Relaxed structures: P63/mmc Mg(10-11) on Ibam V6Si5(010)

4 cells of Mg(10-11) on 2 of V6Si5(010), with [01-1-1] along [100]; the film is strained by −0.4% and −3.5% in the plane and +1.4% along its normal. The learned potential PET-MAD placed the film on the substrate, for up to three pairs of terminations. DFT then relaxed up to 6 Å on each side of the interface, with the rest of the substrate held and the rest of the film rigid, and the same atoms of each slab alone.

The interface (Mg40Si40V48), relaxed in r2SCAN+rVV10:
128
Lattice="0 7.4382 0 -9.5859 0 0 0 0 40.32" pbc="T T F"
Si -8.38 7.424 6.777
Si -3.587 7.424 6.777
Si -9.376 2.88 7.229
Si -4.583 2.88 7.229
Si -7.405 4.568 7.228
Si -2.612 4.568 7.228
V -7.005 1.919 7.43
V -2.212 1.919 7.43
V -4.99 5.519 7.433
V -0.197 5.519 7.433
V -4.834 0.894 8.796
V -0.041 0.894 8.796
V -7.144 6.542 8.805
V -2.351 6.542 8.805
V -5.991 3.72 9.218
V -1.198 3.72 9.218
V -8.387 3.722 9.351
V -3.594 3.722 9.351
Si -7.196 1.529 9.776
Si -2.403 1.529 9.776
Si -9.581 5.91 9.779
Si -4.788 5.91 9.779
Si -4.809 2.245 10.917
Si -0.016 2.245 10.917
Si -7.172 5.192 10.921
Si -2.379 5.192 10.921
V -8.388 0.001 11.301
V -5.99 0.001 11.305
V -3.595 0.001 11.301
V -1.198 0.001 11.305
V -7.189 2.871 12.032
V -2.397 2.871 12.032
V -4.793 4.567 12.032
V 0 4.567 12.032
Si -7.189 0.666 13.291
Si -2.397 0.666 13.291
V -4.793 1.837 13.262
V 0 1.837 13.262
V -7.189 5.601 13.262
V -2.397 5.601 13.262
Si -4.793 6.773 13.291
Si 0 6.773 13.291
Si -8.388 3.719 14.294
Si -5.991 3.719 14.294
Si -3.595 3.719 14.294
Si -1.198 3.719 14.294
Si -4.793 0.666 15.297
Si 0 0.666 15.297
V -7.189 1.837 15.326
V -2.397 1.837 15.326
V -4.793 5.601 15.326
V 0 5.601 15.326
Si -7.189 6.773 15.297
Si -2.397 6.773 15.297
V -9.583 2.87 16.541
V -4.792 2.869 16.55
V -7.19 4.569 16.539
V -2.399 4.57 16.547
V -8.388 0.002 17.286
V -5.991 0.001 17.276
V -3.595 0.002 17.285
V -1.199 0.003 17.276
Si -7.204 2.253 17.678
Si -2.409 2.257 17.674
Si -9.571 5.188 17.679
Si -4.782 5.184 17.672
Si -4.82 1.531 18.797
Si -0.028 1.535 18.789
Si -7.162 5.906 18.787
Si -2.37 5.913 18.801
V -8.386 3.72 19.338
V -5.992 3.717 19.304
V -3.597 3.721 19.326
V -1.198 3.727 19.304
V -7.296 0.862 19.802
V -2.5 0.882 19.797
V -9.482 6.578 19.812
V -4.692 6.566 19.786
V -9.498 1.985 21.119
V -4.684 1.957 21.138
V -7.294 5.46 21.118
V -2.487 5.485 21.143
Si -7.037 2.813 21.421
Si -2.266 2.86 21.397
Si -4.94 4.614 21.396
Si -0.133 4.606 21.419
Si -1.222 0.023 21.725
Si -5.968 7.423 21.703
Mg -8.406 0.039 22.958
Mg -3.559 7.395 23.183
Mg -3.654 3.755 23.512
Mg -8.327 3.668 23.608
Mg -1.151 1.977 23.72
Mg -6.068 5.624 23.735
Mg -5.918 1.776 23.827
Mg -1.209 5.456 23.802
Mg -3.612 1.991 25.925
Mg -8.441 5.834 25.864
Mg -1.295 0.147 26.024
Mg -6.084 3.862 26.047
Mg -8.109 1.512 26.075
Mg -3.328 5.28 26.18
Mg -0.859 3.465 26.273
Mg -5.657 7.154 26.284
Mg -3.362 0.129 28.371
Mg -5.758 1.989 28.371
Mg -8.155 3.848 28.371
Mg -0.965 5.708 28.371
Mg -0.484 1.375 28.746
Mg -2.881 3.234 28.746
Mg -5.277 5.094 28.746
Mg -7.674 6.953 28.746
Mg -5.365 0.023 30.826
Mg -7.761 1.882 30.826
Mg -0.572 3.742 30.826
Mg -2.968 5.601 30.826
Mg -2.486 1.277 31.199
Mg -4.882 3.137 31.199
Mg -7.279 4.996 31.199
Mg -0.089 6.856 31.199
Mg -0.184 1.777 33.319
Mg -2.581 3.636 33.319
Mg -4.977 5.496 33.319
Mg -7.374 7.355 33.319
Mg -4.508 1.148 33.622
Mg -6.904 3.008 33.622
Mg -9.301 4.867 33.622
Mg -2.111 6.727 33.622

The strained slab of P63/mmc Mg(10-11) alone (Mg40), relaxed in r2SCAN+rVV10:
40
Lattice="0 7.4382 0 -9.5859 0 0 0 0 24" pbc="T T F"
Mg -8.935 0.393 6.996
Mg -1.745 2.253 6.996
Mg -4.142 4.112 6.996
Mg -6.538 5.972 6.996
Mg -6.08 1.618 7.287
Mg -8.477 3.477 7.287
Mg -1.287 5.337 7.287
Mg -3.684 7.197 7.287
Mg -1.38 0.257 9.36
Mg -3.776 2.117 9.36
Mg -6.173 3.977 9.36
Mg -8.569 5.836 9.36
Mg -8.088 1.512 9.748
Mg -0.899 3.371 9.748
Mg -3.295 5.231 9.748
Mg -5.692 7.09 9.748
Mg -3.384 0.153 11.812
Mg -5.78 2.013 11.812
Mg -8.177 3.872 11.812
Mg -0.988 5.731 11.812
Mg -0.507 1.399 12.187
Mg -2.903 3.258 12.187
Mg -5.299 5.118 12.187
Mg -7.696 6.977 12.187
Mg -5.387 0.046 14.267
Mg -7.784 1.906 14.267
Mg -0.594 3.765 14.267
Mg -2.99 5.625 14.267
Mg -2.508 1.301 14.64
Mg -4.904 3.16 14.64
Mg -7.301 5.02 14.64
Mg -0.111 6.879 14.64
Mg -0.206 1.801 16.76
Mg -2.603 3.66 16.76
Mg -4.999 5.52 16.76
Mg -7.396 7.379 16.76
Mg -4.53 1.172 17.063
Mg -6.926 3.031 17.063
Mg -9.323 4.891 17.063
Mg -2.134 6.751 17.063

The interface (Mg40Si40V48), relaxed in r2SCAN+rVV10:
128
Lattice="0 7.4382 0 -9.5859 0 0 0 0 40.32" pbc="T T F"
Si -8.388 7.432 6.848
Si -5.992 7.436 6.839
Si -3.595 7.432 6.848
Si -1.199 7.436 6.839
Si -9.576 2.902 7.351
Si -4.783 2.902 7.351
Si -7.202 4.533 7.35
Si -2.409 4.533 7.35
V -7.185 1.952 7.544
V -2.392 1.952 7.544
V -4.801 5.478 7.545
V -0.008 5.478 7.545
V -9.584 0.916 8.91
V -4.791 0.916 8.91
V -7.188 6.521 8.912
V -2.395 6.521 8.912
V -8.387 3.721 9.425
V -5.99 3.719 9.417
V -3.594 3.721 9.425
V -1.197 3.719 9.417
Si -7.19 1.528 9.908
Si -2.397 1.528 9.908
Si -4.793 5.909 9.908
Si -0.001 5.909 9.908
Si -4.792 2.245 11.044
Si 0.001 2.245 11.044
Si -7.188 5.193 11.046
Si -2.395 5.193 11.046
V -8.389 0 11.429
V -5.99 0.001 11.43
V -3.596 0 11.429
V -1.197 0.001 11.43
V -7.189 2.871 12.156
V -2.397 2.871 12.156
V -4.793 4.567 12.156
V 0 4.567 12.156
Si -7.189 0.666 13.415
Si -2.397 0.666 13.415
V -4.793 1.837 13.386
V 0 1.837 13.386
V -7.189 5.601 13.386
V -2.397 5.601 13.386
Si -4.793 6.773 13.415
Si 0 6.773 13.415
Si -8.388 3.719 14.418
Si -5.991 3.719 14.418
Si -3.595 3.719 14.418
Si -1.198 3.719 14.418
Si -4.793 0.666 15.421
Si 0 0.666 15.421
V -7.189 1.837 15.45
V -2.397 1.837 15.45
V -4.793 5.601 15.45
V 0 5.601 15.45
Si -7.189 6.773 15.421
Si -2.397 6.773 15.421
V -9.582 2.878 16.681
V -4.789 2.88 16.673
V -7.182 4.558 16.676
V -2.392 4.559 16.676
V -3.592 0.004 17.41
V -1.196 -0.001 17.407
V -8.386 7.434 17.412
V -5.989 7.436 17.41
Si -7.192 2.241 17.799
Si -2.383 2.247 17.797
Si -9.582 5.188 17.794
Si -4.781 5.197 17.796
Si -4.795 1.513 18.925
Si -0.001 1.508 18.925
Si -7.187 5.931 18.934
Si -2.393 5.926 18.919
V -8.384 3.719 19.416
V -5.983 3.723 19.383
V -3.577 3.715 19.403
V -1.183 3.725 19.426
V -0.006 6.494 19.95
V -7.21 0.932 19.977
V -2.398 0.936 19.962
V -4.787 6.516 19.97
V -9.549 1.844 21.238
V -4.736 1.828 21.24
V -2.388 5.627 21.235
V -7.154 5.606 21.255
Si -7.139 3.036 21.504
Si -4.802 4.419 21.478
Si -2.373 3.023 21.564
Si -9.559 4.423 21.587
Mg -9.377 6.746 22.98
Mg -2.412 0.716 23.055
Mg -6.954 0.967 23.128
Mg -4.789 6.388 23.266
Mg -4.479 2.993 23.709
Mg -7.278 4.454 23.815
Mg -2.025 4.841 23.762
Mg -0.047 2.531 23.883
Mg -4.734 1.001 25.845
Mg -7.149 6.708 25.821
Mg -2.359 2.874 25.977
Mg -9.529 4.812 25.954
Mg -0.438 0.438 26.131
Mg -7.547 2.351 26.161
Mg -5.198 4.276 26.26
Mg -2.846 6.099 26.294
Mg -2.717 0.976 28.333
Mg -0.321 2.835 28.333
Mg -7.51 4.695 28.333
Mg -5.114 6.554 28.333
Mg -7.991 0.362 28.708
Mg -5.594 2.221 28.708
Mg -3.198 4.081 28.708
Mg -0.802 5.94 28.708
Mg -0.714 0.869 30.787
Mg -7.903 2.729 30.787
Mg -5.507 4.588 30.787
Mg -3.111 6.448 30.787
Mg -5.99 0.264 31.161
Mg -3.593 2.123 31.161
Mg -1.197 3.983 31.161
Mg -8.386 5.843 31.161
Mg -8.291 0.764 33.281
Mg -5.895 2.623 33.281
Mg -3.498 4.483 33.281
Mg -1.102 6.342 33.281
Mg -3.967 0.135 33.584
Mg -1.571 1.995 33.584
Mg -8.76 3.854 33.584
Mg -6.364 5.714 33.584

The interface (Mg40Si40V48), relaxed in r2SCAN+rVV10:
128
Lattice="0 7.4382 0 -9.5859 0 0 0 0 40.32" pbc="T T F"
Si -4.814 2.871 6.873
Si -0.021 2.871 6.873
Si -7.17 4.57 6.872
Si -2.377 4.57 6.872
V -7.204 1.885 7.125
V -2.411 1.885 7.125
V -9.569 5.549 7.122
V -4.776 5.549 7.122
V -4.794 0.887 8.419
V -0.001 0.887 8.419
V -7.191 6.549 8.42
V -2.398 6.549 8.42
V -8.385 3.719 8.916
V -5.99 3.718 8.929
V -3.592 3.719 8.916
V -1.197 3.718 8.929
Si -7.191 1.514 9.431
Si -2.398 1.514 9.431
Si -4.793 5.923 9.428
Si 0 5.923 9.428
Si -9.582 2.24 10.554
Si -4.789 2.24 10.554
Si -7.19 5.196 10.556
Si -2.397 5.196 10.556
V -8.388 7.437 10.946
V -5.991 7.437 10.946
V -3.595 7.437 10.946
V -1.198 7.437 10.946
V -7.188 2.872 11.699
V -2.395 2.872 11.699
V -9.585 4.564 11.701
V -4.792 4.564 11.701
Si -7.189 0.666 12.927
Si -2.397 0.666 12.927
V -4.793 1.837 12.898
V 0 1.837 12.898
V -7.189 5.601 12.898
V -2.397 5.601 12.898
Si -4.793 6.773 12.927
Si 0 6.773 12.927
Si -8.388 3.719 13.93
Si -5.991 3.719 13.93
Si -3.595 3.719 13.93
Si -1.198 3.719 13.93
Si -4.793 0.666 14.933
Si 0 0.666 14.933
Si -7.189 6.773 14.933
Si -2.397 6.773 14.933
V -7.189 1.837 14.962
V -2.397 1.837 14.962
V -4.793 5.601 14.962
V 0 5.601 14.962
V -4.793 2.871 16.191
V 0 2.871 16.191
V -7.189 4.567 16.191
V -2.397 4.567 16.191
V -3.593 0.002 16.916
V -1.191 0.006 16.923
V -8.387 7.436 16.929
V -5.996 7.434 16.92
Si -7.197 2.261 17.317
Si -2.394 2.266 17.307
Si -9.582 5.173 17.308
Si -4.792 5.18 17.312
Si -4.801 1.527 18.417
Si -2.392 5.911 18.421
Si -9.584 1.533 18.464
Si -7.179 5.912 18.468
V -8.389 3.728 18.97
V -5.984 3.719 18.968
V -3.596 3.716 18.972
V -1.202 3.723 18.976
V -7.206 0.929 19.449
V -2.407 0.932 19.416
V -9.548 6.498 19.425
V -4.79 6.519 19.436
V -4.797 2.001 20.748
V -2.398 5.44 20.758
V -0.017 1.925 20.863
V -7.173 5.516 20.872
Si -2.446 2.885 21.097
Si -7.222 2.958 21.078
Si -9.562 4.486 21.106
Si -4.741 4.555 21.077
Si -1.204 7.364 21.319
Si -3.577 0.029 21.416
Si -5.968 0.068 21.416
Si -8.389 7.431 21.562
Mg -5.906 3.927 23.344
Mg -8.155 2.083 23.444
Mg -1.379 3.49 23.445
Mg -3.427 5.733 23.46
Mg -3.931 1.61 23.624
Mg -8.69 5.337 23.585
Mg -1.003 0.464 23.798
Mg -6.29 6.999 23.964
Mg -3.773 3.853 25.82
Mg -8.56 0.12 25.935
Mg -6.161 1.993 25.86
Mg -1.369 5.686 25.85
Mg -9.091 3.243 26.109
Mg -6.677 5.061 26.214
Mg -4.225 6.982 26.179
Mg -1.923 1.455 26.295
Mg -6.568 0.026 28.29
Mg -4.171 1.886 28.29
Mg -1.775 3.745 28.29
Mg -8.964 5.605 28.29
Mg -9.445 1.272 28.665
Mg -7.049 3.131 28.665
Mg -4.652 4.991 28.665
Mg -2.256 6.85 28.665
Mg -2.168 1.779 30.745
Mg -9.357 3.639 30.745
Mg -6.961 5.498 30.745
Mg -4.565 7.358 30.745
Mg -7.444 1.174 31.118
Mg -5.047 3.034 31.118
Mg -2.651 4.893 31.118
Mg -0.255 6.753 31.118
Mg -0.159 1.674 33.238
Mg -7.349 3.533 33.238
Mg -4.952 5.393 33.238
Mg -2.556 7.252 33.238
Mg -5.421 1.045 33.541
Mg -3.025 2.905 33.541
Mg -0.629 4.764 33.541
Mg -7.818 6.624 33.541
